Relaxed structures: GaAs0.9375Sb0.0625/AlAs on AlAs(001)

Each layer is strained to the substrate's lattice, and an alloy is one quasirandom cell.

A superlattice of the two layers (Al24As47Ga24Sb), relaxed in r2SCAN:
96
Lattice="8.0115 0 0 0 8.0115 0 0 0 34.0802" pbc="T T T"
Ga 0 4.007 0.731
Ga 4.006 4.009 0.724
Ga 0 8.01 0.731
Ga 4.006 8.008 0.724
As 2.007 4.01 2.142
As 6.005 4.01 2.142
As 2.007 8.007 2.142
As 6.005 8.007 2.142
Ga 2.012 2.003 3.547
Ga 5.999 2.003 3.547
Ga 2.004 6.009 3.563
Ga 6.008 6.009 3.563
As 0 2.003 4.934
As 4.006 2.003 4.979
As 0 6.009 4.979
As 4.006 6.009 4.984
Ga 0 0.025 6.365
Ga 4.006 0.001 6.4
Ga 0 3.981 6.365
Ga 4.006 4.005 6.4
As 1.984 0.02 7.798
As 6.027 0.02 7.798
As 1.984 3.986 7.798
As 6.027 3.986 7.798
Ga 1.915 6.009 9.171
Ga 6.096 6.009 9.171
Ga 1.999 2.003 9.254
Ga 6.012 2.003 9.254
As 0 2.003 10.677
As 4.006 2.003 10.681
As 0 6.009 10.673
Sb 4.006 6.009 10.68
Ga 0 0.004 12.1
Ga 0 4.002 12.1
Ga 4.006 0.09 12.186
Ga 4.006 3.916 12.186
As 1.982 0.02 13.557
As 6.029 0.02 13.557
As 1.982 3.986 13.557
As 6.029 3.986 13.557
Ga 1.976 2.003 14.991
Ga 6.036 2.003 14.991
Ga 2.002 6.009 14.952
Ga 6.009 6.009 14.952
As 0 2.003 16.432
As 4.006 2.003 16.381
As 0 6.009 16.38
As 4.006 6.009 16.374
Al 0 4.018 17.812
Al 4.006 4.007 17.793
Al 0 7.999 17.812
Al 4.006 8.01 17.793
As 2.008 4.01 19.22
As 6.003 4.01 19.22
As 2.008 8.007 19.22
As 6.003 8.007 19.22
Al 2.004 2.003 20.633
Al 6.007 2.003 20.633
Al 2.007 6.009 20.642
Al 6.004 6.009 20.642
As 0 2.003 22.05
As 4.006 2.003 22.054
As 0 6.009 22.054
As 4.006 6.009 22.062
Al 0 0.001 23.47
Al 4.006 0.002 23.474
Al 0 4.005 23.47
Al 4.006 4.004 23.474
As 2.002 0.001 24.889
As 6.01 0.001 24.889
As 2.002 4.005 24.889
As 6.01 4.005 24.889
Al 2.002 2.003 26.307
Al 6.009 2.003 26.307
Al 2.003 6.009 26.306
Al 6.009 6.009 26.306
As 0 2.003 27.725
As 4.006 2.003 27.724
As 0 6.009 27.724
As 4.006 6.009 27.724
Al 0 0 29.141
Al 4.006 0 29.142
Al 0 4.006 29.141
Al 4.006 4.005 29.142
As 2.002 0.001 30.559
As 6.009 0.001 30.559
As 2.002 4.005 30.559
As 6.009 4.005 30.559
Al 2.002 2.003 31.978
Al 6.009 2.003 31.978
Al 2.003 6.009 31.975
Al 6.009 6.009 31.975
As 0 2.003 33.392
As 4.006 2.003 33.388
As 0 6.009 33.388
As 4.006 6.009 33.383
